Relaxed point defects in Hf2N2Te (P21/m)

Each is one defect in a periodic cell, named by the atoms that it adds and removes. Nearby atoms may have rearranged, and its site needn't be the most stable one. Unless it was free, the lattice is the bulk crystal's, which may come from another functional.

One interstitial H atom (HHf24N24Te12, charge +1), loosely relaxed in r2SCAN+rVV10:
61
Lattice="6.4555 -7.9453 0.0123 2.0206 7.9453 -6.9669 4.4349 7.9453 6.9792" pbc="T T T"
N 8.094 0.99 -6.106
Te 4.561 2.983 -5.272
Te 4.573 6.942 -5.268
N 7.867 -1.001 -4.283
N 7.875 2.958 -4.28
Hf 8.618 0.979 -4.083
Hf 8.666 4.929 -4.094
Hf 2.169 4.964 -4.1
H 5.977 8.942 -3.319
Hf 6.338 -1.011 -2.861
Hf 6.344 2.941 -2.859
Hf 6.336 6.746 -2.871
N 6.884 8.941 -2.808
N 7.099 -2.983 -2.663
N 7.079 0.974 -2.663
N 7.141 4.894 -2.648
Te 3.915 0.984 -1.653
Te 3.935 4.97 -1.65
Te 10.414 4.978 -1.636
Te 3.853 8.934 -1.579
N 6.859 6.938 -0.881
N 6.857 10.952 -0.889
N 6.848 -4.965 -0.839
N 6.844 -1.007 -0.829
N 6.854 2.967 -0.821
Hf 7.482 8.949 -0.663
Hf 7.577 -2.987 -0.616
Hf 1.116 1.005 -0.636
Hf 7.559 0.976 -0.619
Hf 7.604 4.94 -0.582
Hf 7.602 12.95 -0.593
Hf 5.346 -4.978 0.637
Hf 5.352 -1.033 0.643
Hf 5.356 2.994 0.641
Hf 5.348 6.954 0.622
Hf 11.808 6.956 0.646
Hf 5.347 10.952 0.617
N 6.095 8.954 0.839
N 6.093 -2.996 0.874
N 6.041 0.984 0.875
N 6.09 4.98 0.859
N 6.094 12.916 0.857
Te 9 -1.014 1.708
Te 2.556 2.981 1.689
Te 8.998 2.987 1.701
Te 9.002 6.932 1.691
N 5.865 -1.028 2.716
N 5.875 3.012 2.704
N 5.855 6.981 2.661
N 5.836 10.932 2.668
Hf 6.595 0.987 2.82
Hf 6.656 5.005 2.864
Hf 6.605 8.959 2.87
Hf 10.774 2.993 4.109
Hf 4.322 3.192 4.085
Hf 4.335 6.992 4.093
N 5.13 5.042 4.3
N 5.057 8.956 4.292
Te 8.263 0.993 5.323
Te 8.381 4.984 5.344
N 4.838 6.965 6.128

One interstitial H atom (HHf24N24Te12, charge -1), loosely relaxed in r2SCAN+rVV10:
61
Lattice="6.4555 -7.9453 0.0123 2.0206 7.9453 -6.9669 4.4349 7.9453 6.9792" pbc="T T T"
N 8.056 0.999 -6.1
Te 4.535 2.989 -5.294
Te 4.543 6.929 -5.298
N 7.831 3.002 -4.301
N 7.892 -0.983 -4.248
Hf 8.591 1.039 -4.078
Hf 2.133 4.952 -4.079
Hf 8.59 4.995 -4.144
Hf 6.344 -0.961 -2.853
Hf 6.31 3.013 -2.86
Hf 6.301 6.956 -2.861
N 7.06 -2.977 -2.655
N 7.054 1.026 -2.666
N 7.065 4.987 -2.726
N 7.042 8.938 -2.656
Te 3.891 0.987 -1.709
Te 10.398 4.968 -1.734
Te 3.872 8.961 -1.68
Te 3.92 4.982 -1.643
N 6.846 3.04 -0.855
N 6.838 -4.969 -0.83
N 6.833 -0.96 -0.832
N 6.825 6.91 -0.848
N 6.805 10.885 -0.792
Hf 7.691 4.981 -0.693
Hf 7.538 -2.96 -0.596
Hf 1.096 0.984 -0.6
Hf 7.518 1.056 -0.591
Hf 7.505 8.884 -0.584
Hf 7.539 12.876 -0.538
Hf 5.319 -4.965 0.625
Hf 5.316 -0.927 0.624
Hf 5.357 3.225 0.714
Hf 5.357 6.696 0.729
Hf 11.801 6.955 0.698
Hf 5.334 10.843 0.698
N 6.013 -2.956 0.829
N 6.001 1.079 0.852
N 6.515 4.963 0.947
N 6.008 8.847 0.894
N 6.007 12.884 0.903
H 4.328 4.969 1.245
Te 8.931 -0.9 1.694
Te 2.491 2.898 1.66
Te 9.036 2.949 1.712
Te 9.044 6.984 1.698
N 5.802 -0.961 2.662
N 5.819 3.02 2.747
N 5.859 10.889 2.731
N 5.829 6.873 2.766
Hf 6.543 1.015 2.862
Hf 6.536 8.868 2.906
Hf 6.628 4.941 3.024
Hf 10.769 2.959 4.134
Hf 4.266 2.971 4.152
Hf 4.27 6.903 4.158
N 5.01 8.901 4.323
N 5.047 4.937 4.397
Te 8.298 1.001 5.33
Te 8.35 4.959 5.372
N 4.812 6.933 6.17
